Relaxed point defects in In2Mo3O12 (Pbcn)

Each is one defect in a periodic cell, named by the atoms that it adds and removes. Nearby atoms may have rearranged, and its site needn't be the most stable one. Unless it was free, the lattice is the bulk crystal's, which may come from another functional.

One interstitial In atom (In9Mo12O48, net moment 1 μB), relaxed in r2SCAN with the lattice free:
69
Lattice="-0.0001 9.6981 -0.0001 0.0554 0.0001 9.762 13.5366 9.6983 9.8395" pbc="T T T"
O 1.095 10.343 1.494
O 2.287 3.365 2.114
O 0.969 8.316 3.506
Mo 4.796 8.712 3.745
Mo 1.959 3.801 3.787
O 1.99 5.552 3.974
O 4.84 10.455 4.015
O 0.363 3.201 4.235
O 3.606 7.954 4.796
O 3.165 3.09 4.862
In 1.648 7.254 5.227
In 5.147 12.142 5.274
O 7.139 11.449 5.691
O 7.56 6.1 6.145
O 1.234 8.991 6.388
O 5.551 4.083 6.595
O 2.327 6.208 6.972
O 4.456 11.034 6.964
Mo 6.777 5.096 7.357
O 9.098 11.034 7.751
O 8.004 13.782 8.119
O 0.884 1.6 8.291
O 5.995 6.1 8.57
Mo 4.879 10.687 8.638
Mo 2.035 5.905 8.69
O 5.031 8.943 8.822
O 6.416 11.449 9.023
O 2.197 4.177 9.055
O 0.455 6.544 9.132
In 8.408 12.142 9.441
In 11.907 16.952 9.487
O 3.239 6.754 9.647
O 3.64 11.295 9.733
O 9.949 7.954 9.918
O 10.39 12.789 9.852
In 1.7 2.343 10.101
In 5.223 7.295 10.152
O 13.192 12.899 10.48
O 7.185 8.017 10.621
O 8.715 10.455 10.699
O 11.564 15.251 10.741
Mo 11.595 13.499 10.927
Mo 8.759 8.712 10.97
O 7.626 13.306 11.049
O 12.585 18.014 11.208
O 5.598 5.633 11.455
O 4.47 8.415 11.809
Mo 6.805 14.311 12.238
Mo 13.546 19.022 12.277
O 11.268 13.064 12.601
O 9.14 8.415 12.667
O 8.013 15.331 13.021
O 12.46 10.344 13.22
O 5.985 13.306 13.428
O 6.425 8.017 13.855
In 8.387 7.295 14.325
In 11.91 12.041 14.376
O 9.97 11.295 14.743
O 10.371 16.452 14.83
O 13.155 16.243 15.345
O 11.413 13.875 15.422
O 8.579 8.943 15.654
Mo 8.731 10.687 15.838
Mo 11.575 15.603 15.786
O 12.726 11.298 16.185
Mo 13.573 9.907 17.158
In 13.573 13.184 17.158
O 11.283 15.906 17.505
O 12.376 8.991 18.089
